Relaxed structures: Al0.25Ga0.75Sb/In0.1875Ga0.8125Sb on GaSb(110)

Each layer is strained to the substrate's lattice, and an alloy is one quasirandom cell.

A superlattice of the two layers (Al8Ga50In6Sb64), relaxed in r2SCAN:
128
Lattice="8.6394 0 0 0 12.218 0 0 0 34.9946" pbc="T T T"
Ga 4.323 0.001 1.042
Sb 2.16 4.594 1.038
Sb 6.479 4.59 1.034
Sb 2.166 10.691 1.032
Sb 6.475 10.683 1.046
Al 8.638 0.007 1.06
Ga 4.322 6.118 1.068
Ga 8.636 6.118 1.06
Sb 0 1.526 3.237
Sb 4.32 1.516 3.22
Al 2.162 3.064 3.22
Al 6.478 3.063 3.22
Sb 4.326 7.634 3.234
Sb 8.631 7.636 3.229
Al 2.162 9.173 3.221
Ga 6.476 9.169 3.226
Ga 4.321 0.008 5.402
Ga 8.637 0.009 5.404
Sb 2.162 4.597 5.398
Sb 6.477 4.594 5.4
Ga 4.322 6.122 5.402
Ga 8.637 6.123 5.403
Sb 2.159 10.703 5.401
Sb 6.479 10.695 5.395
Sb 4.321 1.537 7.567
Sb 8.637 1.549 7.55
Ga 2.162 3.072 7.561
Ga 6.476 3.072 7.561
Sb 4.319 7.648 7.554
Sb -0.001 7.652 7.56
Ga 2.163 9.174 7.559
Ga 6.475 9.172 7.561
Ga 4.322 0.008 9.733
Al 8.638 0.01 9.715
Sb 2.16 4.597 9.726
Sb 6.478 4.594 9.724
Ga 4.322 6.122 9.709
Ga 8.636 6.121 9.715
Sb 2.166 10.696 9.723
Sb 6.473 10.688 9.731
Sb 0 1.537 11.884
Sb 4.319 1.53 11.907
Al 2.161 3.072 11.912
Al 6.478 3.072 11.913
Sb 4.325 7.631 11.877
Sb 8.631 7.627 11.889
Al 2.161 9.166 11.901
Ga 6.476 9.161 11.9
Ga 8.637 0.004 14.033
Ga 4.322 6.12 14.039
Ga 4.321 0.004 14.072
Sb 2.168 4.599 14.1
Sb 6.471 4.595 14.103
Ga 8.637 6.122 14.069
Sb 2.16 10.713 14.071
Sb 6.478 10.706 14.058
Sb 8.638 1.558 16.147
Sb 4.32 7.68 16.148
Ga 2.18 3.026 16.236
Ga 6.459 3.027 16.241
Sb 0 7.711 16.176
Ga 2.176 9.199 16.234
Ga 6.463 9.199 16.228
Sb 4.321 1.476 16.266
In 0 0.007 18.469
Sb 2.158 4.397 18.487
Sb 6.482 4.399 18.489
In 0.001 6.119 18.473
In 4.319 6.114 18.464
Sb 2.244 10.596 18.486
Sb 6.396 10.596 18.482
Ga 4.32 12.21 18.481
Sb 4.32 1.481 20.7
Ga 2.181 3.028 20.741
Ga 6.459 3.028 20.742
Ga 2.177 9.19 20.734
Ga 6.464 9.19 20.732
Sb 0 1.56 20.784
Sb 0 7.697 20.77
Sb 4.32 7.669 20.779
Ga 0 0.003 22.89
Ga 4.32 0.004 22.889
Sb 2.174 4.591 22.889
Sb 6.466 4.591 22.89
Ga 0 6.115 22.889
Ga 4.32 6.112 22.889
Sb 2.162 10.722 22.89
Sb 6.478 10.721 22.889
Sb 0 1.562 24.995
Ga 2.181 3.03 25.041
Ga 6.459 3.03 25.04
Sb 0 7.695 25.008
Sb 4.32 7.669 24.999
Ga 2.176 9.189 25.044
Ga 6.464 9.189 25.045
Sb 4.32 1.481 25.078
In 0 0.009 27.311
Sb 2.158 4.399 27.296
Sb 6.482 4.399 27.296
In 0 6.122 27.31
In 4.32 6.116 27.316
Sb 2.242 10.594 27.296
Sb 6.398 10.593 27.298
Ga 4.32 12.204 27.294
Sb 4.32 1.473 29.51
Ga 2.181 3.024 29.547
Ga 6.459 3.024 29.546
Sb 0 1.555 29.632
Sb 0 7.704 29.609
Sb 4.32 7.673 29.634
Ga 2.176 9.196 29.552
Ga 6.464 9.196 29.555
Ga 4.32 0.009 31.71
Sb 2.169 4.592 31.687
Sb 6.471 4.593 31.686
Ga 0 6.117 31.724
Sb 2.16 10.713 31.717
Sb 6.48 10.713 31.722
Ga 0 0.011 31.756
Ga 4.32 6.117 31.752
Sb 4.321 1.542 33.872
Sb 8.638 1.553 33.898
Ga 2.164 3.073 33.86
Ga 6.476 3.073 33.856
Sb 0 7.636 33.892
Sb 4.32 7.638 33.905
Ga 2.163 9.161 33.865
Ga 6.477 9.161 33.872
